Relaxed structures from a DFT study of these cases:
- tricarbonyl(trimethylenemethane)ruthenium adsorbed on a full inhibitor layer of bis(dimethylamino)dimethylsilane (bound by SiMe2(NMe2)2 + H* → SiC4H12N* + C2H7N; 1.9 per nm²) on a disordered RuO2 layer on Ru(0001), with 3.8 OH per nm² (a model of ruthenium's native oxide)
- the reaction O-H* + Ru(tmm)(CO)3 → O-Ru(CO)3(tmm·H)* (Ru(tmm)(CO)3 = tricarbonyl(trimethylenemethane)ruthenium) at a full inhibitor layer of bis(dimethylamino)dimethylsilane (bound by SiMe2(NMe2)2 + H* → SiC4H12N* + C2H7N; 1.9 per nm²) on a disordered RuO2 layer on Ru(0001), with 3.8 OH per nm² (a model of ruthenium's native oxide)
- the reaction [C4H12NSi]* + Ru(tmm)(CO)3 → [C4H12NSi]Ru(tmm)(CO)2* + CO (Ru(tmm)(CO)3 = tricarbonyl(trimethylenemethane)ruthenium) at a full inhibitor layer of bis(dimethylamino)dimethylsilane (bound by SiMe2(NMe2)2 + H* → SiC4H12N* + C2H7N; 1.9 per nm²) on a disordered RuO2 layer on Ru(0001), with 3.8 OH per nm² (a model of ruthenium's native oxide)
- the reaction Ru(tmm)(CO)3 → Ru(tmm)(CO)2* + CO (Ru(tmm)(CO)3 = tricarbonyl(trimethylenemethane)ruthenium) at a full inhibitor layer of bis(dimethylamino)dimethylsilane (bound by SiMe2(NMe2)2 + H* → SiC4H12N* + C2H7N; 1.9 per nm²) on a disordered RuO2 layer on Ru(0001), with 3.8 OH per nm² (a model of ruthenium's native oxide)
- tricarbonyl(trimethylenemethane)ruthenium adsorbed on a full inhibitor layer of bis(dimethylamino)dimethylsilane (bound by SiMe2(NMe2)2 + H* → SiC4H12N* + C2H7N; 1.9 per nm²), less one molecule per cell, on a disordered RuO2 layer on Ru(0001), with 3.8 OH per nm² (a model of ruthenium's native oxide)
- the reaction O-H* + Ru(tmm)(CO)3 → O-Ru(CO)3(tmm·H)* (Ru(tmm)(CO)3 = tricarbonyl(trimethylenemethane)ruthenium) at a full inhibitor layer of bis(dimethylamino)dimethylsilane (bound by SiMe2(NMe2)2 + H* → SiC4H12N* + C2H7N; 1.9 per nm²), less one molecule per cell, on a disordered RuO2 layer on Ru(0001), with 3.8 OH per nm² (a model of ruthenium's native oxide)
- the reaction Ru(tmm)(CO)3 → Ru(tmm)(CO)2* + CO (Ru(tmm)(CO)3 = tricarbonyl(trimethylenemethane)ruthenium) at a full inhibitor layer of bis(dimethylamino)dimethylsilane (bound by SiMe2(NMe2)2 + H* → SiC4H12N* + C2H7N; 1.9 per nm²), less one molecule per cell, on a disordered RuO2 layer on Ru(0001), with 3.8 OH per nm² (a model of ruthenium's native oxide)
- the reaction [C4H12NSi]* + Ru(tmm)(CO)3 → [C4H12NSi]Ru(tmm)(CO)2* + CO (Ru(tmm)(CO)3 = tricarbonyl(trimethylenemethane)ruthenium) at a full inhibitor layer of bis(dimethylamino)dimethylsilane (bound by SiMe2(NMe2)2 + H* → SiC4H12N* + C2H7N; 1.9 per nm²), less one molecule per cell, on a disordered RuO2 layer on Ru(0001), with 3.8 OH per nm² (a model of ruthenium's native oxide)

They can include metastable forms and reference structures, such as a clean host or a free molecule. Learned potentials proposed many of the starting structures, and made any amorphous part.

A slab (C19H45N3O38Ru92Si3, net moment 0.9 μB), relaxed in r2SCAN+rVV10 with the first 25 atoms held:
200
Lattice="13.485 0 0 -6.7425 11.6784 0 0 0 30" pbc="T T F"
Ru 1.348 0.779 6
Ru 4.045 0.779 6
Ru 6.742 0.779 6
Ru 9.439 0.779 6
Ru 12.136 0.779 6
Ru 0 3.114 6
Ru 2.697 3.114 6
Ru 5.394 3.114 6
Ru 8.091 3.114 6
Ru 10.788 3.114 6
Ru -1.349 5.45 6
Ru 1.348 5.45 6
Ru 4.045 5.45 6
Ru 6.742 5.45 6
Ru 9.439 5.45 6
Ru -2.697 7.786 6
Ru 0 7.786 6
Ru 2.697 7.786 6
Ru 5.394 7.786 6
Ru 8.091 7.786 6
Ru -4.046 10.121 6
Ru -1.349 10.121 6
Ru 1.348 10.121 6
Ru 4.045 10.121 6
Ru 6.742 10.121 6
Ru 5.379 1.56 8.031
Ru -1.347 3.899 8.038
Ru 1.337 3.897 8.027
Ru 4.02 3.913 8.044
Ru 9.427 3.883 8.002
Ru -2.68 6.224 8.034
Ru -0.021 6.242 8.03
Ru -4.044 8.542 8.041
Ru -1.353 8.567 8.037
Ru 1.36 8.571 8.034
Ru 6.74 8.551 8.027
Ru -5.382 10.919 8.03
Ru -2.708 10.901 8.031
Ru 0.001 10.895 8.045
Ru 0.005 1.542 8.079
Ru 10.797 1.537 8.051
Ru 2.664 1.566 8.076
Ru 8.097 1.564 8.073
Ru 6.749 3.887 8.065
Ru 2.734 6.247 8.052
Ru 5.408 6.215 8.091
Ru 8.07 6.236 8.062
Ru 4.082 8.585 8.088
Ru 2.71 10.882 8.094
Ru 5.396 10.918 8.058
Ru 10.724 3.061 10.036
Ru 9.444 5.42 10.039
Ru 1.349 5.529 10.014
Ru 6.661 0.745 10.102
Ru 4.015 0.885 10.119
Ru 5.41 3.091 10.086
Ru -0.042 3.201 10.085
Ru 2.596 3.194 10.129
Ru -2.694 7.733 10.094
Ru -0.012 7.799 10.091
Ru 2.779 7.801 10.121
Ru 8.157 7.776 10.139
Ru 1.247 10.041 10.135
Ru -3.988 10.065 10.092
Ru -1.307 10.135 10.114
Ru 6.819 10.246 10.055
Ru 1.314 0.832 10.233
Ru 9.452 0.832 10.158
Ru 12.18 0.85 10.221
Ru 8.111 3.066 10.193
Ru -1.315 5.432 10.177
Ru 6.762 5.364 10.161
Ru 4.1 5.454 10.173
Ru 5.418 7.691 10.207
Ru 4.245 10.067 10.267
O 2.597 10.8 11.377
O 9.573 2.447 11.649
O -0.592 4.233 11.841
O -2.837 9.875 11.798
O 9.568 5.056 11.947
O 6.277 0.626 11.993
O 3.892 1.345 12.023
O 1.239 6.117 11.959
O 2.221 3.491 12.079
O 3.009 8.011 12.098
O 12.036 1.213 12.178
O 5.676 7.354 12.157
O 8.381 7.612 12.158
Ru 6.787 8.92 12.239
O 5.066 9.992 12.2
O 1.276 1.055 12.266
Ru 6.501 2.549 12.32
O 6.795 4.789 12.306
Ru 6.506 11.408 12.348
Ru -3.96 11.515 12.342
Ru 4.08 3.239 12.493
O 4.145 5.266 12.527
Ru -0.245 7.52 12.601
Ru -3.088 8.033 12.594
Ru 1.672 9.418 12.634
Ru -2.102 5.494 12.704
Ru -0.911 10.44 12.713
O -5.439 10.258 12.883
Ru 0.935 4.634 13.167
Ru 8.284 5.77 13.225
Ru 2.653 6.459 13.299
H 7.886 0.731 13.508
O -1.474 8.672 13.48
O 7.841 1.707 13.588
Ru 9.54 2.732 13.552
Ru 5.784 5.956 13.652
O 0.66 10.636 13.69
O 5.338 2.819 13.778
O 11.123 3.904 13.77
O -0.489 5.903 13.756
O -3.394 6.521 13.784
O 1.257 7.881 13.797
H 3.825 9.938 13.797
O -2.475 11.16 13.854
Ru 11.937 2.093 14.049
O 8.461 4.081 14.174
O 10.246 1.223 14.305
O 12.909 0.297 14.401
O 0.297 3.075 14.399
O 7.262 6.906 14.448
O 2.216 5.036 14.53
O 4.202 7.086 14.554
C 3.421 9.863 14.816
H 2.346 10.059 14.843
H 5.522 11.346 14.752
O 5.758 4.871 15.131
H 6.48 8.899 15.234
H -4.337 9.147 15.342
H -5.076 10.737 15.388
H 3.832 10.709 15.379
Si -2.634 10.959 15.502
H 3.399 1.597 15.579
Si 3.803 8.258 15.678
H -0.578 8.17 15.786
C -4.263 10.137 15.802
H 5.103 1.498 15.939
H -2.462 4.593 15.921
Si 0.088 3.245 16.029
H -2.33 8.178 15.994
C 4.143 1.02 16.133
N 11.858 2.644 16.125
H -0.506 5.647 16.125
H 1.559 7.343 16.103
H 0.682 10.373 16.168
O 7.962 1.865 16.329
H 9.878 3.323 16.332
C 6.33 9.132 16.29
N -1.405 10.052 16.276
C 7.561 2.934 16.361
H 3.701 3.748 16.385
H 3.679 5.497 16.356
C 8.122 6.002 16.413
C -1.4 8.604 16.368
H 6.379 10.225 16.421
C 10.885 3.69 16.506
O 9.028 6.691 16.533
H 1.143 1.083 16.611
H 12.32 0.674 16.746
H 10.59 1.086 16.747
C 0.108 4.961 16.71
H 1.122 5.348 16.692
C 2.341 7.778 16.723
H 6.489 0.041 16.81
N 5.086 8.591 16.786
H 7.183 8.707 16.827
C -0.186 10.636 16.786
H -4.425 10.017 16.876
C 11.595 1.455 16.959
C 3.695 4.636 17.013
Ru 6.843 4.614 16.96
C 1.094 2.079 17.053
H 3.902 1.063 17.196
H 2.109 2.447 17.174
H 1.923 8.681 17.176
H -1.273 8.295 17.416
H 2.583 7.08 17.525
H 10.991 3.917 17.572
H 2.783 4.635 17.616
H -0.246 4.959 17.746
H 5.152 6.781 17.826
H 0.004 10.28 17.809
H 11.659 1.716 18.021
H 5.001 2.519 17.952
C 4.848 4.656 17.953
H 0.654 1.996 18.051
C 4.804 9.106 18.112
H 4.656 10.199 18.109
C 5.428 3.434 18.333
C 5.501 5.866 18.283
C 7.93 4.482 18.45
H 3.916 8.645 18.541
H 5.648 8.899 18.782
H 6.018 5.961 19.231
H 5.971 3.346 19.267
O 8.644 4.423 19.346

A slab (C18H45N3O37Ru92Si3, net moment 2 μB), relaxed in r2SCAN+rVV10 with the first 25 atoms held:
198
Lattice="13.485 0 0 -6.7425 11.6784 0 0 0 30" pbc="T T F"
Ru 1.348 0.779 6
Ru 4.045 0.779 6
Ru 6.742 0.779 6
Ru 9.439 0.779 6
Ru 12.136 0.779 6
Ru 0 3.114 6
Ru 2.697 3.114 6
Ru 5.394 3.114 6
Ru 8.091 3.114 6
Ru 10.788 3.114 6
Ru -1.349 5.45 6
Ru 1.348 5.45 6
Ru 4.045 5.45 6
Ru 6.742 5.45 6
Ru 9.439 5.45 6
Ru -2.697 7.786 6
Ru 0 7.786 6
Ru 2.697 7.786 6
Ru 5.394 7.786 6
Ru 8.091 7.786 6
Ru -4.046 10.121 6
Ru -1.349 10.121 6
Ru 1.348 10.121 6
Ru 4.045 10.121 6
Ru 6.742 10.121 6
Ru 10.798 1.542 8.048
Ru 5.385 1.559 8.027
Ru -1.348 3.902 8.047
Ru 1.335 3.899 8.023
Ru 4.027 3.91 8.043
Ru 9.43 3.886 8.013
Ru -2.685 6.222 8.04
Ru -0.026 6.24 8.031
Ru 2.732 6.242 8.049
Ru -4.044 8.543 8.039
Ru -1.356 8.569 8.037
Ru 1.36 8.572 8.035
Ru 6.742 8.553 8.026
Ru -5.38 10.922 8.028
Ru -2.707 10.898 8.033
Ru 0.008 1.544 8.08
Ru 2.666 1.568 8.072
Ru 8.093 1.555 8.066
Ru 6.745 3.887 8.06
Ru 5.408 6.213 8.091
Ru 8.074 6.233 8.067
Ru 4.082 8.588 8.078
Ru 0 10.895 8.055
Ru 2.71 10.869 8.079
Ru 5.394 10.922 8.063
Ru 10.719 3.058 10.046
Ru 1.348 5.533 10.013
Ru 6.824 10.249 10.047
Ru 6.673 0.76 10.102
Ru 9.455 0.831 10.143
Ru 4.03 0.889 10.112
Ru 5.406 3.081 10.098
Ru -0.039 3.203 10.088
Ru 2.584 3.186 10.128
Ru 9.433 5.416 10.065
Ru -2.696 7.74 10.093
Ru -0.019 7.805 10.081
Ru 2.779 7.807 10.105
Ru 8.159 7.776 10.135
Ru 1.249 10.04 10.142
Ru -3.992 10.065 10.094
Ru -1.307 10.136 10.134
Ru 1.317 0.84 10.25
Ru 12.186 0.846 10.205
Ru 8.122 3.051 10.171
Ru -1.312 5.429 10.2
Ru 6.766 5.363 10.163
Ru 4.095 5.462 10.179
Ru 5.428 7.705 10.184
Ru 4.251 10.075 10.273
O 2.598 10.806 11.374
O 9.5 2.335 11.603
O -0.586 4.272 11.835
O -2.806 9.868 11.796
O 1.228 6.179 11.941
O 6.442 0.715 12.018
O 3.957 1.369 11.991
O 9.475 5.04 11.997
O 2.217 3.52 12.118
O 5.689 7.409 12.119
O 2.99 8.08 12.078
O 12.072 1.258 12.179
O 8.416 7.642 12.153
Ru 6.822 8.959 12.242
O 5.101 10.033 12.207
O 1.322 1.089 12.28
O 6.773 4.856 12.339
Ru 6.552 11.44 12.338
Ru -3.918 11.538 12.327
Ru 6.59 2.651 12.415
Ru 4.1 3.309 12.365
O 4.125 5.341 12.459
Ru -0.272 7.574 12.594
Ru -3.037 8.028 12.615
Ru -2.15 5.465 12.731
Ru 1.66 9.474 12.662
Ru -0.898 10.496 12.729
O -5.399 10.296 12.898
Ru 0.937 4.704 13.161
Ru 8.221 5.861 13.283
Ru 2.641 6.524 13.278
Ru 9.2 2.883 13.506
O -1.448 8.733 13.528
O 11.001 3.727 13.596
Ru 5.743 6.074 13.587
O -0.525 5.944 13.704
O 0.66 10.694 13.728
H 7.709 0.847 13.845
O 5.209 2.849 13.774
O -3.402 6.523 13.814
O 1.243 7.922 13.798
O -2.495 11.236 13.843
H 3.739 9.925 13.884
O 7.605 1.817 13.991
Ru 11.994 2.063 14.056
O 10.213 1.483 14.249
O 12.854 0.226 14.366
O 0.241 3.239 14.421
O 8.44 4.3 14.424
O 7.207 6.989 14.44
O 2.194 5.138 14.541
O 4.206 7.15 14.481
H 5.432 11.283 14.661
H 5.464 3.979 14.791
C 3.378 9.842 14.922
H -4.518 9.079 14.976
H 2.295 9.977 14.983
H 6.353 9.127 15.066
O 5.617 4.885 15.164
H 1.829 0.373 15.379
Si -2.815 10.804 15.432
H -3.02 8.291 15.484
H 3.774 10.711 15.462
C -3.655 9.161 15.644
H 3.171 1.463 15.74
Si 3.856 8.214 15.73
H -1.705 5.625 15.818
C 2.761 0.473 15.947
H 5.727 1.166 16.012
Si -0.088 3.693 15.989
H 0.289 9.468 16.016
H 7.194 0.191 16.058
H 10.415 3.833 16.103
H 1.533 7.652 16.063
N 12.046 2.476 16.167
H 8.029 3.37 16.192
H -0.06 6.126 16.214
C 6.396 9.133 16.159
N -1.332 10.777 16.28
C -0.812 5.353 16.377
H 8.223 5.898 16.437
H 7.285 8.562 16.433
C 6.19 0.301 16.488
H -1.213 8.689 16.525
H 6.537 10.174 16.49
H -0.124 0.871 16.608
H 10.02 2.196 16.649
C -0.603 9.582 16.644
C 10.765 2.99 16.692
C 2.418 7.548 16.692
N 5.205 8.553 16.736
H -4.043 9.101 16.666
H 2.143 4.007 16.822
H 11.637 0.523 16.855
H 2.539 6.492 16.923
H 2.532 0.406 17.013
C 12.417 1.282 16.954
H 1.647 2.366 17.207
C 1.302 3.394 17.159
C 7.634 3.352 17.194
Ru 5.808 4.633 17.313
H -1.054 5.347 17.446
C 7.782 5.783 17.419
H 6.298 0.51 17.56
H 2.236 8.093 17.621
H 7.506 2.387 17.667
C 4.716 3.16 17.684
H 10.882 3.305 17.734
H -0.274 9.636 17.691
H 12.503 1.553 18.011
C 7.746 4.502 18.032
H 7.748 6.662 18.051
O 4.184 2.252 18.158
H 1.033 3.724 18.166
C 4.59 5.725 18.248
C 5.13 8.819 18.156
H 5.226 9.898 18.355
H 4.192 8.474 18.58
H 5.944 8.316 18.695
O 3.923 6.149 19.091
C 6.88 4.416 19.182
H 6.751 3.453 19.662
H 6.8 5.276 19.837

A slab (C19H45N3O38Ru92Si3, net moment 2.1 μB), relaxed in r2SCAN+rVV10 with the first 25 atoms held:
200
Lattice="13.485 0 0 -6.7425 11.6784 0 0 0 30" pbc="T T F"
Ru 1.348 0.779 6
Ru 4.045 0.779 6
Ru 6.742 0.779 6
Ru 9.439 0.779 6
Ru 12.136 0.779 6
Ru 0 3.114 6
Ru 2.697 3.114 6
Ru 5.394 3.114 6
Ru 8.091 3.114 6
Ru 10.788 3.114 6
Ru -1.349 5.45 6
Ru 1.348 5.45 6
Ru 4.045 5.45 6
Ru 6.742 5.45 6
Ru 9.439 5.45 6
Ru -2.697 7.786 6
Ru 0 7.786 6
Ru 2.697 7.786 6
Ru 5.394 7.786 6
Ru 8.091 7.786 6
Ru -4.046 10.121 6
Ru -1.349 10.121 6
Ru 1.348 10.121 6
Ru 4.045 10.121 6
Ru 6.742 10.121 6
Ru 5.385 1.558 8.03
Ru -1.349 3.903 8.049
Ru 1.335 3.898 8.025
Ru 4.028 3.904 8.04
Ru 9.43 3.884 8.012
Ru -2.681 6.222 8.036
Ru -0.027 6.24 8.035
Ru -4.042 8.547 8.035
Ru -1.348 8.572 8.044
Ru 1.362 8.57 8.038
Ru 6.743 8.557 8.02
Ru -5.379 10.92 8.032
Ru -2.704 10.894 8.04
Ru 0.011 1.543 8.082
Ru 10.798 1.541 8.051
Ru 2.668 1.564 8.073
Ru 8.094 1.551 8.065
Ru 6.742 3.887 8.053
Ru 2.729 6.243 8.052
Ru 5.407 6.213 8.081
Ru 8.076 6.234 8.058
Ru 4.077 8.59 8.076
Ru -0.004 10.891 8.056
Ru 2.709 10.87 8.081
Ru 5.391 10.919 8.061
Ru 10.712 3.064 10.049
Ru 1.345 5.53 10.018
Ru 6.682 0.755 10.107
Ru 4.034 0.887 10.117
Ru 5.42 3.077 10.099
Ru -0.041 3.202 10.089
Ru 2.583 3.173 10.132
Ru 6.768 5.365 10.147
Ru 9.437 5.424 10.054
Ru -2.693 7.746 10.085
Ru -0.014 7.799 10.094
Ru 2.783 7.802 10.119
Ru 8.163 7.782 10.117
Ru 1.251 10.042 10.14
Ru -4.001 10.073 10.1
Ru 6.82 10.257 10.051
Ru 9.456 0.832 10.151
Ru 12.182 0.841 10.201
Ru 8.107 3.05 10.155
Ru -1.32 5.429 10.205
Ru 4.096 5.461 10.168
Ru 5.431 7.71 10.16
Ru -1.3 10.127 10.163
Ru 1.32 0.83 10.263
Ru 4.246 10.074 10.281
O 2.602 10.786 11.383
O 9.469 2.356 11.601
O -0.613 4.255 11.844
O -2.74 9.898 11.79
O 6.536 0.677 12.046
O 3.989 1.349 11.999
O 9.495 5.084 11.982
O 1.209 6.134 11.958
O 2.222 3.502 12.109
O 5.647 7.45 12.075
O 8.448 7.67 12.114
O 3.004 8.018 12.11
O 12.061 1.247 12.162
Ru 6.82 8.956 12.244
O 5.096 10.04 12.227
O 1.333 1.077 12.295
Ru 4.106 3.313 12.337
O 6.807 4.872 12.283
Ru 6.555 11.436 12.341
Ru -3.905 11.53 12.346
Ru 6.673 2.585 12.448
O 4.137 5.331 12.433
Ru -0.281 7.52 12.613
Ru -3.007 8.051 12.606
Ru 1.675 9.405 12.643
Ru -2.159 5.477 12.748
Ru -0.824 10.496 12.784
O -5.398 10.291 12.901
Ru 0.916 4.65 13.167
Ru 8.225 5.9 13.233
Ru 2.636 6.458 13.295
Ru 9.121 2.896 13.528
Ru 5.754 6.051 13.517
O -1.429 8.729 13.527
O 10.939 3.721 13.557
O 5.26 2.902 13.667
O -0.531 5.896 13.759
O -3.415 6.57 13.813
O 1.247 7.871 13.79
O 0.768 10.626 13.756
O -2.492 11.212 13.875
H 7.709 0.862 14.025
Ru 11.91 2.052 14.009
O 7.547 1.825 14.147
O 10.138 1.458 14.202
O 7.142 7.147 14.267
O 12.768 0.21 14.362
O 0.223 3.125 14.372
O 8.38 4.356 14.435
O 2.194 5.043 14.534
O 4.201 6.974 14.57
H 5.311 11.273 14.581
H 6.628 4.359 15.006
O 5.8 4.881 15.014
H 5.893 8.888 15.045
H -5.123 11.174 15.428
Si -2.649 11.258 15.545
H 3.615 1.983 15.553
H -4.47 9.557 15.562
H 5.317 1.713 15.82
H 10.688 4.27 15.897
H -0.752 8.333 15.937
H 4.659 9.825 15.934
C -4.345 10.583 15.92
Si 0.021 3.347 16.006
H 1.547 7.546 15.968
H 2.425 9.058 15.989
C 5.566 9.225 16.035
C 4.325 1.341 16.078
N 11.882 2.517 16.096
H -0.936 5.655 16.114
H -2.505 8.476 16.079
H 6.96 6.933 16.243
Si 3.943 7.094 16.237
H 0.653 10.357 16.237
N -1.452 10.289 16.301
H 9.816 2.812 16.402
H 3.91 4.646 16.39
C 2.379 8.064 16.441
C 10.745 3.373 16.508
H 0.775 5.598 16.518
C -1.559 8.853 16.468
H 6.354 9.847 16.46
H 10.904 0.741 16.648
C -0.174 5.075 16.631
H 6.619 0.2 16.683
H 12.682 0.641 16.688
H 1.438 1.416 16.665
C -0.184 10.797 16.788
C 11.823 1.273 16.895
N 5.288 8.08 16.937
C 1.235 2.42 17.034
H -4.533 10.595 16.998
H 2.176 2.972 17.057
C 3.826 5.455 17.112
H 4.171 1.46 17.153
C 6.554 7.333 17.173
H 2.159 8.178 17.502
H -1.488 8.587 17.532
H 10.863 3.651 17.559
H 2.856 5.386 17.611
H 7.283 8.015 17.615
H -0.415 5.038 17.699
H -0.052 10.547 17.849
H 4.605 5.314 17.862
H 6.377 6.522 17.872
H 11.806 1.516 17.962
H 0.874 2.336 18.063
O 2.692 11.083 18.233
C 3.5 10.28 18.434
Ru 4.747 9.013 19.018
C 6.216 10.18 18.978
O 7.078 10.945 19.074
H 3.254 6.581 19.465
C 3.246 7.572 19.899
H 5.669 6.448 19.971
H 2.269 8.005 20.081
C 5.611 7.443 20.397
C 4.327 7.954 20.748
H 6.477 7.769 20.96
C 4.32 9.339 21.129
H 3.368 9.818 21.321
H 5.159 9.726 21.695
O 1.935 2.368 22.047
C 2.502 2.248 23.012

A slab (C18H45N3O37Ru92Si3, net moment 2.1 μB), relaxed in r2SCAN+rVV10 with the first 25 atoms held:
198
Lattice="13.485 0 0 -6.7425 11.6784 0 0 0 30" pbc="T T F"
Ru 1.348 0.779 6
Ru 4.045 0.779 6
Ru 6.742 0.779 6
Ru 9.439 0.779 6
Ru 12.136 0.779 6
Ru 0 3.114 6
Ru 2.697 3.114 6
Ru 5.394 3.114 6
Ru 8.091 3.114 6
Ru 10.788 3.114 6
Ru -1.349 5.45 6
Ru 1.348 5.45 6
Ru 4.045 5.45 6
Ru 6.742 5.45 6
Ru 9.439 5.45 6
Ru -2.697 7.786 6
Ru 0 7.786 6
Ru 2.697 7.786 6
Ru 5.394 7.786 6
Ru 8.091 7.786 6
Ru -4.046 10.121 6
Ru -1.349 10.121 6
Ru 1.348 10.121 6
Ru 4.045 10.121 6
Ru 6.742 10.121 6
Ru 5.385 1.557 8.03
Ru -1.349 3.903 8.049
Ru 1.335 3.898 8.025
Ru 4.028 3.904 8.04
Ru 9.43 3.884 8.012
Ru -2.682 6.222 8.036
Ru -0.027 6.24 8.035
Ru -4.042 8.547 8.035
Ru -1.348 8.572 8.044
Ru 1.362 8.57 8.038
Ru 6.743 8.557 8.02
Ru -5.379 10.92 8.032
Ru -2.704 10.894 8.04
Ru 0.011 1.543 8.082
Ru 10.798 1.541 8.051
Ru 2.668 1.564 8.073
Ru 8.094 1.551 8.065
Ru 6.742 3.887 8.053
Ru 2.729 6.243 8.052
Ru 5.407 6.213 8.081
Ru 8.076 6.234 8.058
Ru 4.077 8.59 8.076
Ru -0.004 10.891 8.056
Ru 2.709 10.87 8.081
Ru 5.391 10.919 8.061
Ru 10.712 3.064 10.049
Ru 1.345 5.53 10.018
Ru 6.681 0.755 10.107
Ru 4.034 0.887 10.117
Ru 5.42 3.077 10.099
Ru -0.041 3.202 10.089
Ru 2.584 3.174 10.132
Ru 6.769 5.365 10.147
Ru 9.437 5.424 10.054
Ru -2.693 7.746 10.085
Ru -0.015 7.799 10.094
Ru 2.783 7.802 10.119
Ru 8.163 7.781 10.118
Ru 1.25 10.042 10.139
Ru -4.002 10.073 10.1
Ru 6.819 10.257 10.051
Ru 9.456 0.832 10.151
Ru 12.182 0.842 10.201
Ru 8.107 3.05 10.155
Ru -1.32 5.429 10.205
Ru 4.096 5.461 10.167
Ru 5.431 7.71 10.16
Ru -1.3 10.127 10.163
Ru 1.32 0.829 10.262
Ru 4.246 10.074 10.281
O 2.601 10.786 11.383
O 9.469 2.356 11.601
O -0.613 4.254 11.844
O -2.74 9.897 11.79
O 6.535 0.676 12.047
O 3.989 1.348 11.999
O 9.495 5.083 11.982
O 1.209 6.132 11.958
O 2.223 3.502 12.109
O 5.646 7.45 12.075
O 8.448 7.67 12.114
O 3.004 8.018 12.11
O 12.061 1.247 12.162
Ru 6.82 8.956 12.244
O 5.095 10.04 12.227
O 1.333 1.077 12.295
Ru 4.107 3.312 12.338
O 6.806 4.872 12.283
Ru 6.555 11.436 12.341
Ru -3.905 11.53 12.346
Ru 6.671 2.584 12.448
O 4.137 5.331 12.433
Ru -0.281 7.519 12.612
Ru -3.007 8.05 12.605
Ru 1.674 9.404 12.642
Ru -2.159 5.476 12.748
Ru -0.824 10.495 12.784
O -5.398 10.291 12.901
Ru 0.916 4.649 13.168
Ru 8.225 5.9 13.233
Ru 2.636 6.457 13.294
Ru 9.122 2.896 13.527
Ru 5.754 6.051 13.517
O -1.428 8.727 13.527
O 10.939 3.721 13.558
O 5.26 2.902 13.669
O -0.53 5.895 13.759
O -3.415 6.569 13.813
O 1.247 7.87 13.789
O 0.767 10.625 13.757
O -2.494 11.211 13.875
H 7.711 0.862 14.024
Ru 11.911 2.052 14.01
O 7.548 1.824 14.146
O 10.139 1.459 14.202
O 7.141 7.147 14.268
O 12.768 0.21 14.362
O 0.224 3.124 14.375
O 8.38 4.355 14.436
O 2.193 5.043 14.534
O 4.201 6.973 14.569
H 5.312 11.273 14.582
H 6.628 4.359 15.007
O 5.8 4.881 15.015
H 5.895 8.888 15.048
H -5.127 11.178 15.426
Si -2.652 11.256 15.545
H 3.615 1.982 15.556
H -4.477 9.559 15.56
H 5.318 1.71 15.819
H 10.689 4.27 15.898
H -0.762 8.327 15.937
H 4.651 9.821 15.926
C -4.35 10.585 15.919
Si 0.021 3.347 16.008
H 1.544 7.541 15.964
H 2.419 9.054 15.987
C 5.561 9.226 16.035
C 4.325 1.338 16.079
N 11.882 2.516 16.096
H -0.935 5.656 16.111
H -2.515 8.473 16.079
H 6.956 6.933 16.248
Si 3.941 7.094 16.237
H 0.646 10.349 16.235
N -1.458 10.284 16.302
H 9.815 2.811 16.401
H 3.907 4.646 16.387
C 2.375 8.061 16.438
C 10.744 3.373 16.508
H 0.774 5.598 16.523
C -1.568 8.848 16.468
H 6.343 9.853 16.462
H 10.904 0.74 16.647
C -0.176 5.075 16.632
H 6.616 0.193 16.686
H 12.682 0.641 16.689
H 1.437 1.417 16.674
C -0.189 10.789 16.789
C 11.823 1.272 16.895
N 5.283 8.082 16.937
C 1.234 2.423 17.041
H -4.539 10.597 16.996
H 2.175 2.974 17.062
C 3.827 5.454 17.111
H 4.173 1.457 17.155
C 6.55 7.338 17.176
H 2.153 8.174 17.499
H -1.498 8.582 17.532
H 10.861 3.65 17.56
H 2.859 5.386 17.614
H 7.278 8.023 17.615
H -0.421 5.039 17.698
H -0.056 10.537 17.848
H 4.609 5.312 17.857
H 6.374 6.531 17.88
H 11.805 1.515 17.962
H 0.873 2.342 18.07
O 2.685 11.085 18.221
C 3.491 10.281 18.426
Ru 4.736 9.015 19.017
C 6.205 10.182 18.983
O 7.065 10.948 19.082
H 3.241 6.582 19.463
C 3.231 7.575 19.894
H 5.654 6.451 19.978
H 2.253 8.008 20.07
C 5.594 7.447 20.402
C 4.308 7.958 20.747
H 6.457 7.774 20.969
C 4.298 9.343 21.126
H 3.345 9.823 21.312
H 5.134 9.731 21.696
